Relaxed structures from a DFT study of randomly placed Ni vacancies in NiSi2 (Fm-3m); 5.8 per 100 lattice sites, or 17% of the Ni sites

They can include metastable forms, forms that only their symmetry keeps from distorting, and reference structures, such as a clean host or a free molecule. Many lattices were held, and may come from another functional. Learned potentials proposed many of the starting structures, and made any amorphous part.

A periodic cell (57 Ni and 138 Si atoms), relaxed in PBEsol with the lattice free:
195
Lattice="5.3038 -7.9685 7.9917 -10.6887 -8.0375 -2.6789 8.0024 -8.0133 -10.7319" pbc="T T T"
Si -1.435 -14.627 -11.975
Ni -0.028 -16.012 -10.7
Ni 2.7 -13.409 -10.697
Ni 7.957 -8 -10.654
Si -4.135 -14.598 -9.525
Si -1.415 -12.138 -9.454
Si 4.056 -11.922 -9.48
Si 6.593 -11.945 -9.474
Si -1.442 -17.303 -9.366
Si 3.977 -14.827 -9.378
Si -1.442 -14.621 -9.447
Si 1.326 -12.062 -9.363
Si 4.129 -9.354 -9.375
Si 6.514 -9.338 -9.386
Si 1.41 -17.292 -9.33
Si 1.379 -14.754 -9.302
Ni -2.864 -15.865 -8.056
Ni 5.299 -13.373 -8.113
Ni -2.683 -10.789 -8.051
Ni 2.685 -10.655 -8.076
Ni 7.938 -10.648 -8.065
Ni -0.04 -18.618 -8.037
Ni -0.02 -13.411 -7.996
Si 3.906 -17.274 -6.819
Si 3.897 -14.749 -6.823
Si 6.663 -14.664 -6.755
Si -6.634 -12.124 -6.803
Si 4.049 -9.26 -6.793
Si 6.573 -9.239 -6.771
Si 1.288 -20.029 -6.722
Si -1.348 -17.226 -6.692
Si 1.296 -17.223 -6.72
Si 1.309 -14.844 -6.73
Si -4.016 -12.174 -6.722
Si 1.313 -12.003 -6.726
Si 3.969 -12.04 -6.734
Si 6.631 -12.014 -6.739
Si 9.331 -11.952 -6.733
Si -4.009 -9.394 -6.716
Si -1.354 -9.396 -6.707
Si 1.357 -9.343 -6.696
Si 4.118 -6.673 -6.711
Si -1.352 -14.734 -6.606
Si -4.119 -14.573 -6.593
Si -1.404 -12.119 -6.605
Ni 2.624 -18.647 -5.434
Ni 5.329 -15.994 -5.4
Ni 2.624 -13.408 -5.413
Ni 8.016 -13.317 -5.396
Ni -5.321 -10.759 -5.393
Ni 0.009 -10.668 -5.367
Ni 5.293 -10.683 -5.405
Ni -2.692 -8.057 -5.358
Ni 2.717 -7.985 -5.353
Si -4.023 -14.679 -4.203
Si -1.374 -14.678 -4.195
Si 6.647 -20.032 -4.07
Si 6.638 -17.361 -4.061
Si -1.271 -17.311 -4.122
Si 1.215 -17.295 -4.14
Si 3.97 -17.34 -4.077
Si 1.176 -14.742 -4.127
Si 6.666 -14.66 -4.062
Si 11.968 -14.651 -4.073
Si -6.713 -12.049 -4.052
Si -1.502 -12.011 -4.093
Si 3.964 -12.024 -4.069
Si 6.663 -11.968 -4.061
Si 1.39 -20.079 -4.005
Si 3.866 -20.065 -4.005
Si 9.384 -17.416 -3.996
Si 3.981 -14.678 -4.048
Si 9.33 -14.672 -4.043
Si -3.888 -12.018 -4.024
Si 1.349 -12.023 -4.027
Si 9.321 -11.966 -4.02
Si -1.42 -9.467 -3.955
Si -6.654 -9.4 -4.033
Si -9.385 -9.349 -3.993
Si 1.332 -9.342 -4.004
Si 4.076 -9.264 -3.958
Si 6.569 -9.249 -4.025
Si -4.014 -6.699 -4.011
Si -1.353 -6.721 -4
Si 1.294 -6.733 -3.997
Si 4.151 -6.668 -4.04
Si 1.33 -4.014 -4.029
Si -3.954 -9.469 -3.939
Ni -2.721 -16.039 -2.817
Ni -5.323 -13.359 -2.755
Ni 0.017 -18.718 -2.711
Ni 5.272 -18.715 -2.727
Ni 2.601 -15.996 -2.731
Ni 8.006 -16.034 -2.716
Ni -0.11 -13.303 -2.743
Ni 5.341 -13.327 -2.709
Ni 10.658 -13.336 -2.674
Ni -8.026 -10.7 -2.691
Ni 2.716 -10.665 -2.676
Ni 7.961 -10.588 -2.719
Ni -5.328 -8.059 -2.68
Ni -2.686 -5.354 -2.655
Ni 2.67 -5.38 -2.72
Ni -0.105 -8.104 -2.603
Si -3.95 -11.929 -1.471
Si 4.084 -6.755 -1.457
Si 1.262 -20.151 -1.35
Si -1.384 -17.361 -1.429
Si 1.304 -17.361 -1.378
Si 3.939 -17.367 -1.389
Si 6.608 -17.339 -1.404
Si -4.004 -14.682 -1.395
Si -1.399 -14.692 -1.409
Si 1.271 -14.653 -1.405
Si 6.666 -14.679 -1.374
Si 3.951 -14.647 -1.401
Si -6.639 -12.017 -1.381
Si 9.294 -11.96 -1.379
Si -1.341 -11.86 -1.366
Si 4.109 -9.326 -1.383
Si 6.493 -9.31 -1.395
Si 1.312 -6.702 -1.364
Si 1.348 -4.029 -1.357
Si 9.359 -14.73 -1.299
Si 1.225 -11.937 -1.334
Si 4.065 -11.948 -1.297
Si 6.598 -11.891 -1.311
Si -9.34 -9.363 -1.316
Si -1.455 -9.449 -1.274
Si 1.259 -9.434 -1.281
Si -6.716 -9.342 -1.336
Si -3.86 -9.313 -1.33
Si -3.944 -6.77 -1.271
Si -6.675 -6.698 -1.329
Si -1.411 -6.741 -1.268
Si -3.945 -3.973 -1.254
Si -1.41 -3.958 -1.288
Si 11.978 -14.641 -1.237
Ni -0.05 -16.021 -0.054
Ni 5.265 -16.014 -0.056
Ni -2.678 -13.317 -0.055
Ni 2.615 -13.312 -0.052
Ni 2.709 -8.019 -0.053
Ni 7.965 -13.309 -0.035
Ni -5.314 -10.637 -0.044
Ni -0.015 -5.322 -0.013
Si -1.336 -9.31 1.15
Si -1.284 -11.914 1.208
Si 1.234 -11.944 1.243
Si 4.054 -11.942 1.221
Si 6.563 -11.939 1.237
Si 1.24 -9.405 1.211
Si 4.063 -9.396 1.239
Si 6.579 -9.38 1.179
Si -1.433 -6.74 1.231
Si -1.383 -17.361 1.285
Si -4.028 -14.656 1.28
Si -1.373 -14.67 1.289
Si 1.292 -14.676 1.294
Si 3.946 -14.675 1.301
Si 6.634 -14.657 1.294
Si -6.687 -11.954 1.318
Si -4.012 -12.008 1.304
Si -4.054 -9.194 1.325
Si 1.352 -6.661 1.305
Si 4.001 -6.643 1.284
Si 1.296 -3.975 1.333
Si 9.368 -12.041 1.356
Ni -2.713 -16.013 2.647
Ni -5.378 -13.348 2.63
Ni -0.055 -13.322 2.63
Ni 5.275 -13.34 2.646
Ni 2.653 -10.665 2.589
Ni -2.677 -10.596 2.594
Ni 7.954 -10.638 2.599
Ni -0.007 -8.004 2.604
Ni 5.343 -7.984 2.624
Ni 2.683 -5.284 2.653
Si -4.029 -11.965 3.948
Si -4.067 -14.684 4.004
Si -1.374 -14.669 3.987
Si -1.382 -11.977 3.979
Si 1.313 -12.004 3.957
Si 3.96 -12.002 3.986
Si -1.342 -9.32 3.985
Si 1.313 -9.34 3.97
Si 3.977 -9.315 3.95
Si 6.642 -9.321 3.981
Si 1.318 -6.652 3.97
Si 3.992 -6.665 3.981
Ni -2.739 -13.327 5.329
Ni -0.004 -10.676 5.344
Ni 5.289 -10.642 5.343
Ni 2.642 -8.006 5.316
Si 3.899 -9.39 6.764

A periodic cell (57 Ni and 138 Si atoms), relaxed in PBEsol with the lattice free:
195
Lattice="7.9811 7.985 -5.3149 -10.6829 8.0214 -2.665 0.0022 8.0405 13.3738" pbc="T T T"
Si -1.433 14.741 -6.704
Si -3.961 14.751 -6.718
Ni -0.051 10.668 -5.369
Ni -2.711 13.32 -5.319
Si 6.624 9.321 -4.129
Si 4.052 9.42 -4.051
Si 3.999 6.654 -3.995
Si -3.999 9.334 -3.985
Si -1.364 9.34 -3.991
Si 1.319 9.356 -3.978
Si -6.69 12.007 -3.995
Si -1.351 11.996 -3.973
Si 1.305 12.011 -3.993
Si 4.103 12.002 -3.979
Si -4.038 14.686 -3.992
Si -1.372 14.66 -3.971
Si 1.344 14.659 -3.963
Si -4.04 11.996 -3.946
Ni 2.645 5.34 -2.651
Ni -5.359 8.003 -2.676
Ni 5.325 8.016 -2.676
Ni -8.034 10.685 -2.655
Ni 2.685 10.712 -2.662
Ni -0.037 8.041 -2.622
Ni -2.662 10.648 -2.574
Ni -0.02 13.33 -2.632
Ni -5.402 13.378 -2.623
Ni -2.702 16.011 -2.618
Si -9.42 9.26 -1.409
Si -3.934 3.92 -1.27
Si -1.401 3.907 -1.259
Si 1.294 4.015 -1.307
Si -6.677 6.665 -1.318
Si 1.3 6.67 -1.308
Si 3.955 6.699 -1.317
Si -3.944 6.76 -1.275
Si 6.637 9.336 -1.301
Si -6.684 9.355 -1.331
Si 3.983 9.353 -1.315
Si -6.748 12.043 -1.271
Si -4.016 12.035 -1.302
Si 3.978 12.077 -1.283
Si -4.038 14.688 -1.28
Si -1.341 14.69 -1.299
Si 1.32 14.683 -1.301
Si -1.37 17.346 -1.266
Si -4.042 17.373 -1.299
Si -1.44 6.761 -1.243
Si -3.977 9.261 -1.239
Si -1.355 9.335 -1.157
Si 1.248 9.449 -1.248
Si -1.281 11.939 -1.207
Si 1.26 11.937 -1.229
Ni -5.27 5.342 0.01
Ni -0.077 5.363 0.016
Ni -8.012 8.014 0.033
Ni 2.606 8.045 0.024
Ni -5.374 10.692 0.017
Ni 5.336 10.699 0.033
Ni -5.373 16.041 0.046
Ni -2.716 18.749 0.001
Ni 2.558 13.341 0.119
Ni -2.667 13.378 0.052
Ni -0.018 16.017 0.071
Si -1.431 3.967 1.317
Si -3.912 6.754 1.298
Si -1.341 6.836 1.34
Si -1.24 9.24 1.252
Si -3.938 9.296 1.269
Si -9.36 9.373 1.322
Si -1.204 12.061 1.347
Si 6.693 12.124 1.296
Si 3.993 14.83 1.308
Si 1.307 4.036 1.357
Si 3.934 6.698 1.383
Si 1.213 6.756 1.44
Si 1.176 9.347 1.379
Si -6.682 9.366 1.37
Si 3.977 9.359 1.358
Si -6.698 12.046 1.365
Si -4.004 11.993 1.36
Si 1.19 11.976 1.38
Si 3.965 11.994 1.384
Si -9.462 12.052 1.406
Si -4.015 14.705 1.377
Si -4.018 17.373 1.363
Si -1.364 17.384 1.356
Si -1.359 20.049 1.375
Si -1.268 14.609 1.459
Si 1.333 14.722 1.515
Si -6.745 14.763 1.459
Si 1.381 17.274 1.472
Ni -0.039 2.609 2.595
Ni -2.55 10.617 2.592
Ni -5.306 8.034 2.677
Ni 2.599 10.623 2.709
Ni -8.043 10.694 2.703
Ni -5.331 13.339 2.714
Ni 5.28 13.426 2.666
Ni -2.671 16.04 2.718
Ni -0.026 18.684 2.72
Ni 2.573 5.416 2.784
Ni -2.573 5.491 2.786
Ni -2.686 21.379 2.751
Si -1.267 12.063 3.934
Si 1.231 12.1 3.935
Si 1.296 14.699 3.901
Si 1.348 9.197 4.045
Si -6.671 9.356 4.016
Si -3.963 11.96 3.989
Si 3.96 12.019 4.01
Si -9.409 12.148 3.954
Si 6.626 12.062 4.023
Si -1.271 14.609 3.958
Si -4.017 14.697 4.048
Si 6.644 14.691 4.048
Si -6.727 14.778 3.958
Si 3.919 14.79 3.986
Si -6.768 17.314 3.977
Si 1.386 17.295 3.987
Si -1.242 4.071 4.055
Si -3.97 6.746 4.131
Si -1.191 6.79 4.106
Si 1.231 6.792 4.107
Si -1.397 9.206 4.075
Si -3.897 9.304 4.068
Si 3.898 9.271 4.116
Si -6.669 12.009 4.057
Si -1.438 17.442 4.123
Si -3.945 17.45 4.107
Si -3.974 19.978 4.099
Si -1.422 19.953 4.11
Ni -0.004 10.63 5.323
Ni -2.647 13.323 5.331
Ni 2.606 13.386 5.328
Ni -0.021 16.019 5.337
Ni -5.293 10.627 5.374
Ni 5.317 10.674 5.361
Ni -7.996 13.417 5.355
Ni -5.353 16.07 5.359
Ni 5.326 16.063 5.422
Ni 2.661 18.684 5.374
Ni -0.074 21.403 5.376
Si 1.349 6.643 6.533
Si -1.342 6.663 6.518
Si -1.435 9.289 6.622
Si 1.417 9.292 6.615
Si -1.41 17.435 6.617
Si -3.954 17.453 6.636
Si -3.955 19.966 6.634
Si -1.441 19.984 6.644
Si -4.007 9.231 6.737
Si -6.663 12.031 6.68
Si -4.007 12.037 6.699
Si -1.324 11.983 6.682
Si 1.308 11.991 6.681
Si 3.984 12.035 6.691
Si -4.004 14.697 6.667
Si -1.337 14.676 6.694
Si 1.315 14.705 6.72
Si 3.982 14.686 6.695
Si 1.31 17.352 6.703
Si 1.327 20.064 6.71
Si -9.294 14.772 6.754
Si -6.749 14.797 6.773
Si 6.737 14.771 6.778
Si -6.755 17.312 6.776
Si 4.058 17.452 6.798
Ni 0.017 7.963 7.917
Ni -2.688 10.676 8.019
Ni 2.642 10.678 8.046
Ni -5.352 13.4 8.023
Ni 5.348 13.353 8.036
Ni -2.661 16.044 7.996
Ni -5.346 18.694 8.045
Ni -0.012 13.338 8.066
Ni 2.652 16.042 8.067
Si -4.08 9.289 9.298
Si -1.304 9.34 9.318
Si -9.335 14.849 9.337
Si -6.749 14.772 9.298
Si -6.773 17.325 9.315
Si 1.367 9.262 9.399
Si -1.333 11.983 9.407
Si 1.325 12 9.401
Si 3.993 12.028 9.381
Si -6.685 12.057 9.375
Si -4.002 12.052 9.372
Si -4.011 14.706 9.381
Si -1.339 14.719 9.386
Si 1.307 14.717 9.407
Ni -2.657 13.374 10.733
Ni 0.02 10.609 10.755
Si 1.347 9.221 12.063
Si -1.335 9.357 12.175

A periodic cell (57 Ni and 138 Si atoms), relaxed in PBEsol with the lattice free:
195
Lattice="-2.6843 -13.3355 -0.0001 -10.7009 2.6597 -8.0302 5.3313 -2.6598 -13.3583" pbc="T T T"
Si -6.686 -9.361 -20.062
Si -6.609 -12.068 -19.985
Si -6.708 -6.675 -20.036
Si -6.698 -4.012 -20.047
Si -3.95 -1.268 -19.974
Ni -7.971 -10.706 -18.674
Ni -5.354 -8.011 -18.704
Ni -5.357 -2.652 -18.71
Si -1.414 -1.276 -17.473
Si -9.416 -11.963 -17.357
Si -4.185 -11.992 -17.387
Si -6.729 -6.685 -17.37
Si -4.032 -6.666 -17.385
Si -1.354 -6.679 -17.381
Si -6.72 -3.984 -17.362
Si -4.029 -4.023 -17.397
Si -1.343 -3.995 -17.412
Si -6.716 -1.341 -17.354
Si -3.986 -1.234 -17.43
Si -6.59 -12.039 -17.346
Si -6.672 -9.375 -17.273
Si -4.126 -9.417 -17.286
Ni -2.736 -13.309 -16.085
Ni -8.154 -7.958 -16.053
Ni -2.7 -2.667 -16.074
Ni -2.722 -8.01 -16.024
Ni -5.378 -5.336 -16.038
Ni -0.033 -5.335 -16.013
Ni -8.075 -2.67 -16.003
Ni -5.409 0.031 -16.007
Si -6.65 -11.918 -14.774
Si -4.112 -11.925 -14.768
Si -6.7 -9.385 -14.787
Si -4.118 -9.408 -14.757
Si -1.391 -14.636 -14.689
Si -9.479 -12.01 -14.659
Si -1.362 -11.99 -14.724
Si 1.312 -11.99 -14.713
Si -1.355 -9.343 -14.715
Si 1.322 -9.341 -14.707
Si -9.561 -6.671 -14.673
Si -6.733 -6.69 -14.699
Si -4.063 -6.681 -14.677
Si -1.382 -6.674 -14.682
Si 1.33 -6.68 -14.702
Si -6.748 -4.031 -14.681
Si -4.049 -3.992 -14.709
Si -1.376 -3.988 -14.691
Si 1.318 -3.988 -14.694
Si -4.053 -1.334 -14.708
Si -1.359 -1.33 -14.715
Si -9.473 -9.273 -14.605
Si -6.784 -1.261 -14.634
Ni -5.375 -13.332 -13.379
Ni -8.061 -10.67 -13.364
Ni -2.697 -10.665 -13.38
Ni -0.018 -8.014 -13.371
Ni -8.093 -5.411 -13.353
Ni 2.673 -5.332 -13.37
Ni -5.41 -2.668 -13.379
Ni -0.019 -13.302 -13.327
Ni 2.624 -10.672 -13.33
Ni -5.395 -8.045 -13.339
Ni -2.73 -5.328 -13.338
Ni -0.033 -2.662 -13.333
Si -9.422 -12.111 -12.101
Si -9.414 -6.829 -12.068
Si -9.295 -1.283 -12.111
Si -6.762 -1.254 -12.088
Si 1.339 -14.663 -12.004
Si -1.374 -14.643 -12
Si -6.707 -11.998 -12.018
Si -4.044 -11.991 -12.041
Si -1.291 -9.407 -11.97
Si -4.015 -9.344 -11.986
Si -9.303 -9.198 -12.015
Si -4.029 -6.714 -11.966
Si -1.361 -6.685 -12.016
Si 1.315 -6.667 -12.024
Si -9.367 -3.992 -12.017
Si -6.718 -4.037 -12.024
Si -4.072 -3.987 -11.99
Si -1.375 -4 -11.986
Si 1.314 -4.008 -12.009
Si 4.01 -3.982 -12.028
Si -4.034 -1.354 -12.036
Si -1.369 -1.311 -11.992
Si 1.281 -11.956 -11.908
Si -1.302 -11.917 -11.94
Si 1.242 -9.402 -11.939
Si -6.773 -9.31 -11.932
Si -6.786 -6.751 -11.944
Ni -10.674 -10.637 -10.795
Ni 2.638 -7.995 -10.665
Ni -10.639 -5.402 -10.654
Ni -0.031 -5.343 -10.658
Ni 2.647 -2.67 -10.682
Ni -8.012 -2.632 -10.688
Ni -5.344 -0.035 -10.672
Ni -2.713 -13.28 -10.648
Ni -5.376 -10.683 -10.621
Ni -2.596 -8.057 -10.589
Ni -5.399 -5.356 -10.623
Ni -2.712 -2.661 -10.612
Si -9.271 -9.298 -9.455
Si -9.352 -11.979 -9.387
Si 1.253 -11.965 -9.42
Si -1.361 -11.827 -9.383
Si -12.017 -9.343 -9.387
Si 1.167 -9.311 -9.378
Si -6.754 -9.238 -9.43
Si -6.851 -6.721 -9.408
Si -9.356 -1.317 -9.36
Si -9.328 1.35 -9.4
Si -6.614 -12.107 -9.282
Si -3.978 -9.377 -9.267
Si -1.258 -9.411 -9.259
Si 1.229 -6.751 -9.261
Si -9.223 -6.668 -9.33
Si -3.92 -6.587 -9.28
Si -9.252 -4.079 -9.302
Si -1.429 -4.077 -9.282
Si 1.3 -3.995 -9.336
Si -6.596 -1.416 -9.281
Si 1.289 -1.335 -9.341
Si -1.419 -1.227 -9.272
Si -3.984 -11.942 -9.218
Si -1.368 -6.623 -9.216
Si -6.687 -3.965 -9.241
Si -4.038 -4.016 -9.233
Si -4.013 -1.298 -9.228
Ni -10.636 -8.031 -8.056
Ni -0.108 -13.267 -8.014
Ni -13.341 -10.67 -8.025
Ni -8.008 -10.661 -8.036
Ni -5.405 -7.929 -8.036
Ni -10.684 -2.698 -8.032
Ni -0.053 -2.68 -7.997
Ni -8.006 0.034 -8.016
Si -6.601 -12.085 -6.78
Si -4.031 -12.038 -6.834
Si -3.973 -9.37 -6.792
Si -1.279 -9.424 -6.824
Si -9.302 -6.597 -6.772
Si -3.93 -6.61 -6.755
Si -1.358 -6.592 -6.822
Si -9.298 -4.097 -6.758
Si -6.702 -4.024 -6.827
Si -4.046 -3.984 -6.817
Si -6.609 -1.433 -6.778
Si -4.062 -1.369 -6.83
Si -1.44 -1.234 -6.758
Si -6.686 -9.319 -6.685
Si 1.232 -6.776 -6.733
Si -6.802 -6.598 -6.749
Si -1.449 -4.089 -6.742
Si -9.349 -1.324 -6.704
Si -1.344 -11.82 -6.64
Si -9.427 -9.439 -6.61
Si 1.38 -3.907 -6.602
Si 1.384 -1.418 -6.627
Si -6.739 1.411 -6.632
Ni -2.57 -8.051 -5.462
Ni -2.668 -13.303 -5.407
Ni -5.306 -10.688 -5.411
Ni -5.339 -5.33 -5.413
Ni 0.005 -5.32 -5.368
Ni -8.007 -2.709 -5.405
Ni -2.72 -2.652 -5.409
Ni -5.331 -0.004 -5.42
Ni -8.082 -8.014 -5.339
Si -6.692 -11.994 -4.055
Si -1.281 -11.926 -4.104
Si -1.242 -9.408 -4.098
Si -6.677 -9.347 -4.058
Si -3.972 -9.339 -4.066
Si -3.971 -6.693 -4.091
Si 1.405 -1.368 -4.104
Si -1.34 -1.312 -4.059
Si -3.997 -12 -4.014
Si -6.702 -6.663 -4.049
Si -1.289 -6.712 -4.015
Si -4.016 -4.001 -4.028
Si -1.345 -3.988 -4.046
Si -4.022 -1.33 -4.015
Ni -2.669 -10.656 -2.678
Ni -5.322 -8 -2.745
Ni -2.657 -5.36 -2.696
Ni 0.02 -2.643 -2.718
Ni -2.678 0.022 -2.662
Si -1.306 -4.008 -1.367
Si -4.001 -11.985 -1.326
Si -1.344 -9.35 -1.315
Si -1.324 -6.698 -1.336
Si -1.316 -1.322 -1.344
